Relaxed structures from a DFT study of these cases:
- an O vacancy near the interface of amorphous SiO2 on amorphous InGaZnO4
- an O vacancy with added 2 F near the interface of amorphous SiO2 on amorphous InGaZnO4

They can include metastable forms and reference structures, such as a clean host or a free molecule. Learned potentials proposed many of the starting structures, and made any amorphous part.

A periodic cell (F2Ga20In20O149Si35Zn20), relaxed in r2SCAN:
246
Lattice="11 0 0 0 11 0 0 0 26.3236" pbc="T T T"
Si 9.313 10.08 0.105
O 4.698 10.27 0.146
O 7.619 9.962 0.17
O 6.7 1.878 0.389
O 9.752 0.546 0.48
O 1.553 7.45 0.52
Zn 8.811 2.136 0.618
O 4.627 3.745 0.567
Zn 0.465 5.765 0.573
Ga 6.262 0.142 0.72
O 2.135 2.486 0.723
O 2.026 10.398 0.8
In 5.413 5.784 0.943
O 9.567 5.987 1.031
O 6.688 7.432 1.144
O 10.003 9.02 1.151
In 8.671 7.553 1.929
Ga 0.909 8.738 1.875
Zn 2.989 3.873 1.958
In 1.846 0.998 2.186
O 9.025 3.233 2.185
O 1.058 4.727 2.195
O 6.052 10.805 2.49
Zn 4.582 9.403 2.635
O 4.287 5.411 2.672
O 2.67 8.467 2.818
Ga 10.667 3.626 2.862
O 10.926 7.491 3.082
O 0.7 10.261 3.133
O 5.991 2.862 3.155
O 0.436 2.037 3.345
O 3.477 10.938 3.287
O 3.128 2.543 3.421
Zn 7.842 2.492 3.482
Zn 3.641 7.008 3.719
O 8.161 8.569 3.676
Ga 5.543 4.526 3.78
O 7.005 5.649 3.893
Zn 0.785 5.923 3.88
Zn 7.374 10.299 3.876
In 5.002 1.219 3.97
Ga 2.22 9.853 4.141
O 8.539 0.833 4.242
O 5.113 8.243 4.186
O 10.337 4.553 4.493
In 10.624 0.613 4.661
Zn 6.804 7.428 4.831
In 9.954 8.197 4.803
O 2.397 6.157 4.917
Ga 2.53 2.229 5.144
O 6.11 10.907 5.263
O 1.75 0.569 5.369
O 4.752 4.622 5.439
In 8.382 4.976 5.371
O 7.273 3.181 5.569
O 2.65 9.011 5.689
O 10.659 9.832 5.771
O 4.241 1.927 5.883
O 8.573 6.992 5.861
Zn 4.978 9.324 5.911
O 0.179 6.999 6.113
O 1.841 3.577 6.248
O 10.101 1.877 6.303
Zn 10.847 3.672 6.316
Ga 3.129 4.994 6.261
In 7.909 1.267 6.354
Ga 1.883 7.536 6.504
Ga 5.609 3.527 6.709
O 6.17 7.934 6.849
In 1.957 10.493 7.227
O 9.424 4.791 7.283
O 8.199 10.455 7.314
O 3.003 6.394 7.431
Ga 9.999 6.631 7.522
O 4.216 10.154 7.533
Ga 4.473 0.975 7.603
O 6.099 1.852 7.589
O 6.567 4.935 7.642
Zn 10.043 9.816 7.63
Ga 7.502 8.81 7.765
O 3.976 3.915 7.877
O 2.717 1.275 8.151
O 1.562 8.621 8.175
Zn 10.336 1.669 8.335
Zn 5.602 6.607 8.274
O 9.187 8.124 8.292
O 0.299 0.006 8.45
O 8.453 2.233 8.416
Ga 2.369 3.038 8.425
Ga 7.954 4.047 8.566
O 0.536 3.259 8.73
O 0.35 6.16 8.796
Ga 6.73 1.559 9.39
In 2.287 6.963 9.401
O 4.364 7.6 9.444
O 6.799 9.16 9.441
O 4.988 0.727 9.653
Ga 10.783 4.673 9.678
In 4.726 9.6 9.662
Zn 4.802 4.113 9.799
O 6.6 3.366 9.927
O 8.943 4.868 9.922
Zn 0.917 9.616 9.977
O 3.111 3.025 10.218
O 6.317 6.159 10.46
O 3.486 5.548 10.573
In 8.293 9.784 10.717
O 2.832 10.097 10.686
O 7.62 0.753 10.766
O 10.286 10.324 10.791
In 3.155 1.105 10.932
O 1.393 7.974 11.111
Ga 7.852 5.628 11.236
O 0.556 4.93 11.338
Ga 4.785 6.7 11.33
O 9.778 2.463 11.414
Zn 2.393 4.234 11.536
F 9.077 6.988 11.644
Ga 10.607 0.851 11.824
O 1.3 1.558 11.949
In 7.76 2.542 11.896
O 4.712 8.449 12.012
O 5.708 2.464 12.344
In 0.322 6.814 12.475
O 7.536 9.191 12.495
Zn 10.591 3.771 12.617
O 7.644 4.525 12.653
In 2.758 8.97 12.73
O 3.625 1.004 13.015
O 4.594 5.608 13.055
O 2.276 6.853 13.412
Ga 5.846 9.07 13.45
O 9.94 10.966 13.358
O 6.009 0.032 13.465
Si 5.143 1.411 13.488
O 2.453 4.141 13.465
O 10.431 8.335 13.641
O 10.277 5.433 13.655
Zn 8.517 8.028 13.746
Zn 7.953 0.027 13.78
O 1.388 10.124 13.756
In 5.937 4.098 13.939
Si 3.166 5.573 13.9
In 1.942 1.969 13.979
O 8.242 1.971 14.031
O 10.877 2.582 14.112
Si 10.852 9.834 14.141
O 6.553 7.448 14.184
O 4.209 9.249 14.501
O 5.117 2.359 14.777
Si 9.5 2.442 14.978
F 7.91 9.508 14.96
Si 9.748 5.382 15.188
O 8.623 6.563 15.372
O 9.121 3.934 15.513
O 3.462 5.64 15.482
Si 6.953 6.62 15.535
O 6.386 5.149 15.577
O 10.428 9.978 15.706
O 2.182 2.138 15.946
O 0.008 5.657 16.149
Si 4.195 9.787 16.052
O 9.802 1.46 16.215
O 5.556 10.636 16.296
O 2.878 10.657 16.389
Si 9.627 10.934 16.751
O 6.589 7.402 16.902
Si 3.608 5.153 17.026
O 8.05 10.804 17.016
Si 2.594 1.109 17.09
O 4.45 3.8 17.072
O 4.225 8.57 17.107
Si 6.567 0.261 17.393
O 6.418 1.879 17.415
O 2.106 4.975 17.625
Si 0.57 5.48 17.642
Si 5.265 7.565 17.823
Si 5.057 2.599 17.934
O 3.916 1.464 17.965
O 4.434 6.19 17.961
O 1.446 1.083 18.223
O 10.301 10.646 18.185
O 0.499 6.957 18.313
O 10.63 4.462 18.487
O 6.248 10.717 18.888
Si 0.145 0.7 19.059
O 10.17 1.975 19.311
O 5.782 8.139 19.26
O 5.392 3.146 19.427
O 2.54 8.033 19.662
Si 10.398 3.499 19.766
Si 1.064 7.364 19.756
Si 5.78 9.622 19.953
O 3.163 4.17 20.415
O 4.25 9.873 20.432
O 0.569 0.046 20.468
O 0.097 8.431 20.497
O 1.198 6.022 20.643
O 0.718 3.472 20.696
Si 4.726 3.88 20.676
O 9.144 4.024 20.675
O 5.397 5.333 20.94
Si 3.276 8.707 20.945
Si 1.776 4.596 21.105
O 6.652 9.726 21.309
Si 0.623 9.713 21.357
O 4.034 7.539 21.779
O 2.132 9.388 21.86
O 4.904 2.987 22.015
Si 5.061 6.355 22.142
Si 8.811 3.929 22.254
O 7.499 3.03 22.516
O 6.48 6.997 22.524
O 1.956 4.695 22.701
O 10.745 9.929 22.671
Si 6.675 10.348 22.818
O 6.014 0.824 22.873
O 8.921 8.045 22.854
Si 6.066 2.422 22.983
O 10.13 3.377 23.01
O 8.553 5.398 22.953
Si 7.901 6.864 23.233
O 8.25 10.591 23.152
O 4.422 5.496 23.39
Si 9.403 9.503 23.41
Si 2.95 5.009 23.916
O 5.992 9.389 23.909
O 5.749 2.881 24.509
Si 10.551 3.4 24.577
O 0.719 2.31 24.817
O 2.966 3.638 24.791
O 2.389 6.291 24.752
O 7.66 6.899 24.85
O 9.714 9.456 24.988
O 2.971 0.876 25.14
O 2.83 9.044 25.088
O 10.894 4.891 25.172
O 9.12 3.137 25.339
Si 2.227 2.325 25.429
In 6.22 8.406 25.649
In 8.713 5.229 25.679
Si 2.764 7.535 25.722
Si 3.119 10.432 25.917
Si 5.925 3.199 26.082
O 4.32 7.263 26.21
O 6.866 4.53 26.313

A periodic cell (F2Ga20In20O149Si35Zn20), relaxed in r2SCAN:
246
Lattice="11 0 0 0 11 0 0 0 26.3236" pbc="T T T"
O 6.868 4.566 0.031
Si 9.303 10.095 0.094
O 4.735 10.322 0.062
O 7.61 9.986 0.163
O 9.745 0.575 0.396
O 6.704 1.916 0.411
O 1.537 7.513 0.519
Zn 8.839 2.173 0.612
O 4.617 3.788 0.565
Zn 0.451 5.815 0.559
Ga 6.27 0.178 0.719
O 2.152 2.538 0.715
O 2.089 10.457 0.819
In 5.387 5.827 0.939
O 9.551 6.071 0.975
O 6.628 7.498 1.159
O 9.986 9.076 1.186
In 8.625 7.592 1.904
Ga 0.918 8.758 1.903
Zn 2.995 3.909 1.978
O 9.043 3.319 2.141
In 1.924 1.046 2.196
O 1.075 4.785 2.174
O 6.072 10.798 2.484
O 4.297 5.444 2.693
Zn 4.645 9.392 2.704
Ga 10.692 3.669 2.832
O 2.732 8.487 2.826
O 5.98 2.89 3.138
O 10.966 7.526 3.098
O 0.422 2.048 3.24
O 0.739 10.266 3.159
O 3.543 10.958 3.326
O 3.124 2.557 3.434
Zn 7.855 2.59 3.443
O 8.149 8.555 3.669
Ga 5.561 4.553 3.791
Zn 3.666 7.028 3.771
Zn 7.482 10.333 3.807
O 7.024 5.669 3.914
Zn 0.829 5.959 3.882
In 5.079 1.226 4.005
O 8.566 0.915 4.142
Ga 2.275 9.876 4.141
O 5.14 8.253 4.281
O 10.38 4.597 4.468
In 10.654 0.662 4.601
In 9.959 8.234 4.796
Zn 6.851 7.434 4.884
O 2.418 6.174 4.96
Ga 2.587 2.223 5.184
O 6.267 10.915 5.264
O 1.741 0.58 5.381
In 8.42 4.971 5.389
O 7.333 3.186 5.504
O 4.782 4.619 5.46
O 2.586 9.049 5.708
O 10.129 10.006 5.753
O 4.291 1.894 5.891
O 8.62 6.973 5.862
Zn 5.116 9.362 5.958
O 0.205 7.128 6.132
O 10.155 1.942 6.225
O 1.887 3.594 6.243
In 7.984 1.241 6.27
Zn 10.912 3.735 6.266
Ga 3.166 4.997 6.299
Ga 1.927 7.556 6.547
Ga 5.671 3.518 6.705
O 6.248 7.969 6.954
O 9.509 4.81 7.302
In 2.088 10.537 7.266
O 6.215 1.875 7.518
O 3.059 6.414 7.464
Ga 9.992 6.7 7.5
O 4.284 10.151 7.52
O 6.643 4.896 7.644
Ga 4.606 0.967 7.686
Zn 9.983 9.973 7.693
O 7.957 10.698 7.798
O 4.052 3.935 7.916
Ga 7.488 8.865 7.98
O 2.839 1.315 8.194
O 9.229 8.248 8.221
O 1.645 8.679 8.224
Zn 10.517 1.766 8.251
Zn 5.556 6.552 8.265
O 0.373 0.063 8.375
O 8.636 2.231 8.35
Ga 2.484 3.061 8.548
Ga 8.012 3.979 8.577
O 0.651 3.332 8.822
O 0.329 6.245 8.797
Ga 7.114 1.216 9.175
In 2.262 7.028 9.434
O 4.4 7.585 9.505
O 5.226 0.63 9.557
Ga 10.759 4.763 9.671
O 6.907 8.87 9.73
Zn 5.029 3.934 9.825
In 4.857 9.562 9.777
O 6.799 3.093 9.887
O 8.882 4.987 9.925
Zn 1.064 9.732 10.016
O 3.294 3.071 10.306
O 5.952 5.649 10.391
O 7.769 0.488 10.745
O 3.159 5.709 10.757
O 3.011 10.211 10.779
O 10.435 10.4 10.786
In 8.535 9.511 10.922
In 3.473 1.186 11.126
Ga 7.591 5.401 11.194
F 9.576 7.579 11.195
O 1.491 8.119 11.174
Ga 4.66 6.645 11.332
O 9.694 2.462 11.427
O 0.445 4.956 11.375
Zn 2.272 4.189 11.553
Ga 10.669 0.934 11.79
In 7.612 2.282 11.801
O 1.378 1.664 11.938
O 5.482 2.061 12.131
O 4.792 8.401 12.087
F 7.432 6.834 12.317
In 0.304 6.894 12.397
Zn 10.34 3.86 12.588
O 7.523 4.226 12.582
In 2.766 8.982 12.766
O 7.669 9.369 12.835
O 4.575 5.631 13.114
O 3.547 0.904 13.294
O 9.984 0.028 13.35
O 2.439 4.121 13.499
O 2.209 6.837 13.47
Si 5.094 1.353 13.564
O 10.056 5.57 13.598
Ga 5.801 9.087 13.555
Zn 8.529 7.843 13.718
O 10.396 8.344 13.678
O 5.975 10.989 13.715
Zn 7.972 0.035 13.809
O 1.377 10.108 13.817
Si 3.117 5.566 13.928
O 8.181 1.938 14.028
In 1.845 2.018 14.002
In 5.982 4.222 13.993
O 10.799 2.707 14.109
Si 10.832 9.849 14.122
O 4.085 9.143 14.545
O 5.258 2.469 14.697
O 6.705 7.946 14.727
Si 9.417 2.489 14.943
Si 9.708 5.403 15.18
O 8.986 3.981 15.457
O 3.428 5.599 15.517
O 8.667 6.62 15.543
O 6.329 5.368 15.576
O 10.284 9.986 15.666
Si 7.022 6.763 15.791
O 2.104 1.959 15.978
O 0.039 5.543 16.076
Si 4.057 9.64 16.101
O 9.724 1.524 16.204
O 5.33 10.618 16.292
O 7.865 10.751 16.478
O 2.733 10.442 16.56
Si 9.474 10.985 16.642
O 4.415 3.699 17.05
Si 3.582 5.067 17.039
Si 2.459 0.947 17.15
O 4.298 8.414 17.116
Si 6.48 0.158 17.26
O 6.705 7.275 17.284
O 6.305 1.757 17.442
O 2.076 4.865 17.63
Si 0.567 5.444 17.596
O 3.768 1.39 18.025
Si 4.946 2.494 17.965
O 4.4 6.065 18.03
Si 5.248 7.437 17.978
O 1.253 0.899 18.228
O 0.566 6.953 18.206
O 9.909 10.734 18.166
O 10.556 4.524 18.473
O 6.426 10.467 18.727
Si 10.892 0.691 19.037
O 10.049 2.054 19.27
O 5.32 3.076 19.436
O 5.652 8.043 19.436
O 2.567 8.098 19.567
Si 1.12 7.367 19.658
Si 10.311 3.562 19.75
Si 5.811 9.594 19.933
O 4.283 9.97 20.348
O 3.09 4.007 20.444
O 0.117 8.385 20.42
O 0.218 0.022 20.461
O 1.299 6.023 20.529
O 0.624 3.511 20.682
Si 4.67 3.842 20.682
O 9.081 4.101 20.683
Si 3.278 8.809 20.849
O 5.24 5.351 20.872
Si 1.738 4.581 21.084
Si 0.547 9.692 21.297
O 6.676 9.801 21.273
O 3.984 7.642 21.743
O 2.113 9.544 21.691
O 4.924 3.005 22.042
Si 4.973 6.406 22.069
Si 8.789 3.959 22.269
O 6.431 6.974 22.426
O 7.51 3.017 22.523
O 1.881 4.753 22.68
O 10.772 9.773 22.69
Si 6.709 10.37 22.806
O 6.034 0.837 22.921
O 8.848 8.028 22.853
Si 6.077 2.438 23.013
O 10.128 3.426 22.999
O 8.489 5.401 23.008
O 8.291 10.597 23.127
Si 7.803 6.87 23.227
O 4.343 5.566 23.332
Si 9.392 9.459 23.416
O 6.036 9.361 23.849
Si 2.888 5.074 23.89
O 5.763 2.927 24.529
Si 10.542 3.443 24.571
O 2.338 6.358 24.732
O 0.712 2.357 24.817
O 2.942 3.704 24.768
O 7.534 6.908 24.837
O 9.684 9.408 24.997
O 2.969 0.935 25.123
O 2.816 9.103 25.078
O 10.882 4.935 25.163
O 9.106 3.178 25.322
Si 2.224 2.383 25.423
In 8.686 5.271 25.646
In 6.164 8.462 25.648
Si 2.736 7.592 25.709
Si 3.136 10.492 25.899
Si 5.929 3.238 26.107
O 4.289 7.295 26.188

A periodic cell (F2Ga20In20O149Si35Zn20), relaxed in r2SCAN:
246
Lattice="11 0 0 0 11 0 0 0 26.3236" pbc="T T T"
O 6.88 4.556 0.024
O 4.756 10.308 0.05
Si 9.321 10.086 0.104
O 7.628 9.977 0.166
O 9.764 0.561 0.43
O 6.721 1.902 0.414
O 1.547 7.493 0.523
Zn 8.844 2.158 0.622
O 4.636 3.768 0.576
Zn 0.453 5.795 0.587
Ga 6.285 0.164 0.725
O 2.16 2.521 0.724
O 2.11 10.446 0.813
In 5.402 5.815 0.938
O 9.55 6.041 0.996
O 6.644 7.486 1.159
O 10 9.05 1.182
In 8.637 7.58 1.914
Ga 0.924 8.73 1.911
Zn 3.001 3.893 1.979
In 1.911 1.021 2.197
O 9.048 3.252 2.188
O 1.07 4.752 2.196
O 6.068 10.782 2.486
O 4.309 5.421 2.688
Zn 4.634 9.379 2.707
O 2.725 8.466 2.835
Ga 10.692 3.635 2.867
O 10.969 7.49 3.098
O 0.746 10.257 3.141
O 6.005 2.857 3.153
O 0.453 2.033 3.312
O 3.529 10.938 3.324
O 3.144 2.543 3.433
Zn 7.869 2.522 3.497
O 8.171 8.551 3.686
Ga 5.568 4.523 3.786
Zn 3.671 7.004 3.76
Zn 7.429 10.299 3.85
O 7.029 5.64 3.924
Zn 0.818 5.922 3.912
In 5.053 1.213 4.001
O 8.573 0.838 4.22
Ga 2.263 9.857 4.153
O 5.146 8.227 4.267
O 10.367 4.556 4.5
In 10.659 0.622 4.641
In 9.973 8.187 4.807
Zn 6.846 7.412 4.88
O 2.431 6.149 4.952
Ga 2.567 2.223 5.168
O 6.191 10.892 5.271
O 1.763 0.566 5.385
O 4.779 4.586 5.449
In 8.402 4.956 5.414
O 7.322 3.145 5.541
O 2.638 9.022 5.712
O 10.517 9.875 5.778
O 4.269 1.895 5.9
O 8.608 6.973 5.872
Zn 5.064 9.324 5.966
O 0.217 7.028 6.124
In 7.963 1.228 6.338
O 10.148 1.877 6.293
O 1.883 3.577 6.26
Zn 10.896 3.676 6.306
Ga 3.175 4.985 6.298
Ga 1.926 7.532 6.532
Ga 5.657 3.505 6.718
O 6.226 7.934 6.946
O 9.497 4.783 7.297
In 2.005 10.5 7.253
O 3.068 6.405 7.454
Ga 10.039 6.635 7.527
Ga 4.519 0.964 7.642
O 6.154 1.822 7.555
O 6.649 4.899 7.603
O 4.261 10.141 7.555
O 8.125 10.528 7.559
Zn 10.023 9.87 7.662
O 4.036 3.919 7.911
Ga 7.533 8.803 7.901
O 2.766 1.28 8.184
O 1.619 8.63 8.207
Zn 10.418 1.697 8.327
Zn 5.646 6.569 8.328
O 9.246 8.14 8.286
O 8.531 2.218 8.398
O 0.336 0.009 8.464
Ga 2.443 3.044 8.497
Ga 7.992 4.017 8.592
O 0.607 3.27 8.785
O 0.394 6.171 8.801
Ga 6.865 1.439 9.304
In 2.323 6.968 9.424
O 4.403 7.614 9.511
O 5.073 0.692 9.641
O 6.875 8.979 9.637
Ga 10.788 4.697 9.678
In 4.793 9.597 9.718
O 6.675 3.236 9.886
Zn 4.912 4.131 9.872
O 8.942 4.907 9.923
Zn 0.976 9.636 9.986
O 3.208 3.04 10.275
O 6.19 5.874 10.35
O 3.434 5.597 10.64
O 7.668 0.649 10.753
O 2.904 10.13 10.753
O 10.35 10.303 10.842
In 8.379 9.688 10.861
In 3.255 1.132 11.022
O 1.437 8.009 11.127
Ga 7.836 5.738 11.244
Ga 4.824 6.706 11.348
F 9.248 7.123 11.34
O 9.783 2.453 11.374
O 0.523 4.938 11.366
Zn 2.364 4.246 11.542
Ga 10.642 0.877 11.801
In 7.732 2.507 11.765
O 1.336 1.568 11.961
O 4.795 8.47 12.082
O 5.698 2.454 12.303
In 0.313 6.844 12.435
Zn 10.393 3.856 12.582
O 7.773 4.434 12.553
F 7.108 6.895 12.568
In 2.758 8.943 12.73
O 7.64 9.449 12.791
O 3.63 1.107 13.13
O 4.609 5.66 13.081
O 9.966 0.055 13.38
O 2.255 6.846 13.434
O 2.475 4.151 13.478
O 5.973 0.114 13.639
Si 5.155 1.53 13.553
O 10.167 5.544 13.639
O 10.349 8.366 13.577
Ga 5.791 9.186 13.559
Zn 8.47 7.923 13.701
Zn 7.949 0.142 13.772
O 1.367 10.072 13.771
In 6.09 4.226 13.873
Si 3.176 5.582 13.918
O 8.228 2.038 14.004
In 1.892 2.066 13.98
O 10.846 2.732 14.112
Si 10.819 9.842 14.095
O 4.083 9.228 14.519
O 5.246 2.552 14.778
O 6.724 8.147 14.827
Si 9.466 2.528 14.951
Si 9.728 5.44 15.196
O 6.307 5.468 15.427
O 9.039 4.008 15.503
O 3.43 5.626 15.512
O 8.658 6.659 15.462
O 10.29 9.953 15.647
Si 7.015 6.832 15.747
O 2.15 1.967 15.949
O 0.029 5.629 16.12
Si 4.09 9.684 16.089
O 9.77 1.516 16.175
O 5.357 10.673 16.265
O 7.89 10.783 16.473
O 2.76 10.461 16.572
Si 9.504 10.982 16.62
Si 3.588 5.097 17.037
Si 2.493 0.976 17.143
O 4.442 3.747 17.078
O 4.36 8.446 17.08
Si 6.504 0.192 17.251
O 6.727 7.224 17.285
O 6.341 1.79 17.448
O 2.08 4.879 17.621
Si 0.578 5.474 17.624
O 3.8 1.421 18.015
Si 4.979 2.526 17.963
O 4.378 6.114 18.029
Si 5.273 7.453 17.965
O 9.956 10.739 18.141
O 1.279 0.948 18.212
O 0.593 6.974 18.249
O 10.572 4.54 18.491
O 6.438 10.489 18.713
Si 10.924 0.704 19.022
O 10.068 2.057 19.268
O 5.355 3.088 19.445
O 5.676 8.065 19.42
O 2.597 8.118 19.594
Si 1.157 7.376 19.697
Si 10.326 3.565 19.758
Si 5.836 9.612 19.924
O 0.263 0.023 20.438
O 3.107 3.988 20.439
O 4.314 9.99 20.358
O 0.151 8.386 20.465
O 1.346 6.025 20.553
O 0.638 3.514 20.69
Si 4.689 3.848 20.684
O 9.096 4.095 20.695
O 5.236 5.366 20.873
Si 3.311 8.833 20.871
Si 1.765 4.571 21.092
Si 0.58 9.712 21.309
O 6.709 9.807 21.263
O 2.145 9.572 21.711
O 4.019 7.667 21.765
O 4.945 3.017 22.047
Si 4.994 6.416 22.079
Si 8.809 3.959 22.282
O 6.462 6.966 22.426
O 7.527 3.023 22.541
O 1.914 4.726 22.688
O 10.79 9.814 22.692
Si 6.728 10.371 22.8
O 6.048 0.836 22.909
O 8.877 8.037 22.858
Si 6.093 2.435 23.016
O 10.145 3.422 23.013
O 8.521 5.406 23.018
O 8.307 10.606 23.131
Si 7.833 6.876 23.23
O 4.366 5.571 23.343
Si 9.415 9.473 23.419
O 6.06 9.356 23.842
Si 2.913 5.066 23.898
O 5.772 2.909 24.535
Si 10.561 3.436 24.584
O 2.352 6.35 24.731
O 0.733 2.351 24.822
O 2.963 3.701 24.785
O 7.559 6.913 24.84
O 9.709 9.421 24.999
O 2.99 0.929 25.123
O 2.83 9.09 25.078
O 10.898 4.928 25.177
O 9.128 3.167 25.34
Si 2.244 2.374 25.43
In 8.7 5.266 25.645
In 6.178 8.459 25.647
Si 2.747 7.581 25.712
Si 3.154 10.482 25.895
Si 5.945 3.223 26.111
O 4.301 7.286 26.193

A periodic cell (F2Ga20In20O149Si35Zn20, charge +1, net moment 1 μB), relaxed in r2SCAN:
246
Lattice="11 0 0 0 11 0 0 0 26.3236" pbc="T T T"
O 6.881 4.555 0.022
Si 9.338 10.102 0.095
O 4.745 10.297 0.091
O 7.642 9.981 0.159
O 6.722 1.902 0.42
O 9.774 0.567 0.474
O 1.559 7.482 0.526
Zn 8.841 2.162 0.616
O 4.64 3.767 0.589
Zn 0.46 5.795 0.579
Ga 6.292 0.16 0.725
O 2.154 2.51 0.734
O 2.09 10.422 0.823
In 5.412 5.817 0.939
O 9.557 6.034 1.007
O 6.647 7.495 1.164
O 10.019 9.046 1.157
In 8.646 7.593 1.895
Ga 0.933 8.748 1.886
Zn 3.014 3.889 1.968
In 1.902 1.015 2.2
O 9.067 3.248 2.193
O 1.083 4.752 2.196
O 6.071 10.794 2.493
O 4.316 5.428 2.691
Zn 4.63 9.389 2.683
O 2.732 8.471 2.833
Ga 10.71 3.635 2.866
O 10.982 7.507 3.091
O 6.017 2.859 3.173
O 0.741 10.262 3.154
O 3.522 10.944 3.331
O 0.485 2.049 3.358
O 3.164 2.553 3.441
Zn 7.875 2.51 3.476
O 8.177 8.558 3.676
Ga 5.568 4.528 3.786
Zn 3.682 7.01 3.752
Zn 7.43 10.304 3.845
O 7.031 5.643 3.918
Zn 0.831 5.935 3.882
In 5.048 1.219 4.003
Ga 2.264 9.847 4.147
O 8.572 0.846 4.227
O 5.151 8.245 4.265
O 10.386 4.558 4.504
In 10.655 0.627 4.655
In 9.979 8.195 4.793
Zn 6.853 7.421 4.858
O 2.432 6.158 4.95
Ga 2.553 2.227 5.156
O 6.202 10.912 5.284
O 1.752 0.576 5.412
In 8.424 4.954 5.373
O 4.784 4.596 5.454
O 7.316 3.164 5.58
O 2.633 9.032 5.717
O 10.476 9.885 5.789
O 4.252 1.895 5.914
O 8.611 6.97 5.864
Zn 5.065 9.336 5.957
O 0.213 7.039 6.121
In 7.938 1.224 6.336
O 10.12 1.88 6.313
O 1.884 3.572 6.287
Zn 10.886 3.675 6.309
Ga 3.174 4.992 6.287
Ga 1.925 7.531 6.517
Ga 5.661 3.512 6.717
O 6.225 7.951 6.945
O 9.47 4.784 7.296
In 1.999 10.504 7.259
O 3.078 6.413 7.448
Ga 10.015 6.644 7.504
Ga 4.512 0.975 7.634
O 6.143 1.835 7.58
O 4.26 10.152 7.555
O 8.097 10.562 7.623
O 6.601 4.894 7.675
Zn 10.003 9.885 7.67
O 4.027 3.923 7.909
Ga 7.522 8.816 7.91
O 1.614 8.633 8.208
O 2.768 1.271 8.257
Zn 10.401 1.7 8.331
Zn 5.61 6.583 8.29
O 9.232 8.148 8.283
O 8.512 2.227 8.449
O 0.33 0.014 8.474
Ga 2.426 3.06 8.461
Ga 7.989 4.027 8.591
O 0.594 3.272 8.781
O 0.38 6.178 8.784
Ga 6.863 1.427 9.32
In 2.307 6.967 9.407
O 4.397 7.615 9.505
O 5.073 0.688 9.669
Ga 10.783 4.705 9.662
O 6.858 8.972 9.65
In 4.784 9.6 9.699
Zn 4.9 4.157 9.822
O 8.939 4.914 9.921
O 6.643 3.213 9.96
Zn 0.941 9.602 9.964
O 3.193 3.058 10.264
O 6.194 5.888 10.384
O 3.425 5.606 10.626
O 2.888 10.097 10.737
O 7.626 0.648 10.822
O 10.316 10.278 10.825
In 3.158 1.112 10.886
In 8.352 9.667 10.877
O 1.427 8 11.127
Ga 7.854 5.781 11.222
O 9.817 2.454 11.35
Ga 4.803 6.726 11.315
F 9.201 7.185 11.322
O 0.511 4.949 11.357
Zn 2.356 4.257 11.524
Ga 10.623 0.851 11.767
In 7.79 2.523 11.752
O 1.315 1.53 11.928
O 4.793 8.464 12.093
In 0.318 6.844 12.441
O 5.753 2.602 12.491
O 7.87 4.449 12.521
Zn 10.393 3.871 12.578
F 7.127 6.833 12.668
In 2.751 8.943 12.719
O 7.615 9.43 12.82
O 3.632 1.135 13.026
O 4.6 5.673 13.069
O 9.965 0.053 13.363
O 2.255 6.841 13.438
Si 5.117 1.475 13.527
O 2.469 4.142 13.46
O 5.961 0.116 13.643
O 10.177 5.558 13.649
O 10.353 8.371 13.571
Ga 5.785 9.144 13.581
Zn 8.483 7.928 13.745
Zn 7.959 0.133 13.757
In 6.188 4.423 13.788
O 1.371 10.086 13.771
In 1.857 2.045 13.923
Si 3.167 5.57 13.913
O 8.221 2.032 13.981
O 10.838 2.732 14.107
Si 10.821 9.847 14.091
O 4.08 9.227 14.523
O 5.252 2.639 14.678
Si 9.453 2.525 14.94
O 6.728 8.144 14.875
Si 9.743 5.435 15.206
O 9.022 4.009 15.476
O 6.323 5.463 15.467
O 3.446 5.601 15.501
O 8.676 6.657 15.488
O 10.274 9.957 15.634
O 2.35 1.908 15.841
Si 7.038 6.833 15.796
O 0.045 5.588 16.127
Si 4.088 9.654 16.107
O 9.745 1.512 16.16
O 5.338 10.674 16.261
O 7.876 10.768 16.479
O 2.757 10.412 16.618
Si 9.49 10.977 16.62
O 4.465 3.703 17.026
Si 3.603 5.062 17.023
Si 2.517 0.959 17.111
O 4.392 8.409 17.074
Si 6.491 0.17 17.262
O 6.749 7.195 17.334
O 6.32 1.773 17.43
O 2.099 4.829 17.605
Si 0.6 5.439 17.632
O 3.785 1.412 18.038
Si 4.971 2.512 17.982
O 4.397 6.069 18.021
Si 5.28 7.42 17.991
O 1.223 1.034 18.073
O 9.957 10.738 18.133
O 0.626 6.942 18.242
O 10.592 4.51 18.497
O 6.408 10.47 18.718
Si 10.943 0.716 18.983
O 10.063 2.041 19.287
O 5.348 3.104 19.439
O 5.663 8.046 19.44
O 2.606 8.074 19.618
Si 1.152 7.357 19.703
Si 10.336 3.548 19.776
Si 5.817 9.597 19.944
O 0.392 0.017 20.354
O 3.113 4.027 20.428
O 0.143 8.391 20.433
O 4.294 9.968 20.374
O 1.296 6.011 20.576
O 0.654 3.487 20.699
Si 4.689 3.864 20.691
O 9.107 4.093 20.701
O 5.263 5.369 20.888
Si 3.306 8.8 20.898
Si 1.761 4.565 21.104
Si 0.589 9.715 21.275
O 6.696 9.803 21.273
O 2.131 9.521 21.739
O 4.026 7.647 21.794
O 4.933 3.019 22.045
Si 5.013 6.406 22.105
Si 8.81 3.963 22.288
O 7.516 3.041 22.543
O 6.474 6.972 22.452
O 10.744 9.884 22.616
O 1.929 4.71 22.697
Si 6.704 10.377 22.809
O 6.028 0.844 22.898
O 8.889 8.057 22.867
Si 6.084 2.442 23.016
O 10.144 3.414 23.016
O 8.54 5.415 23.022
O 8.277 10.619 23.148
Si 7.856 6.886 23.24
O 4.384 5.55 23.36
Si 9.412 9.508 23.402
Si 2.926 5.048 23.908
O 6.027 9.372 23.855
O 5.766 2.906 24.539
Si 10.562 3.429 24.586
O 2.362 6.334 24.736
O 0.731 2.341 24.829
O 2.967 3.684 24.799
O 7.587 6.925 24.852
O 9.749 9.481 24.976
O 2.985 0.913 25.144
O 2.834 9.08 25.085
O 10.901 4.92 25.181
O 9.125 3.164 25.338
Si 2.239 2.361 25.438
In 6.184 8.455 25.645
In 8.708 5.263 25.651
Si 2.756 7.567 25.713
Si 3.148 10.466 25.91
Si 5.944 3.222 26.112
O 4.311 7.279 26.192
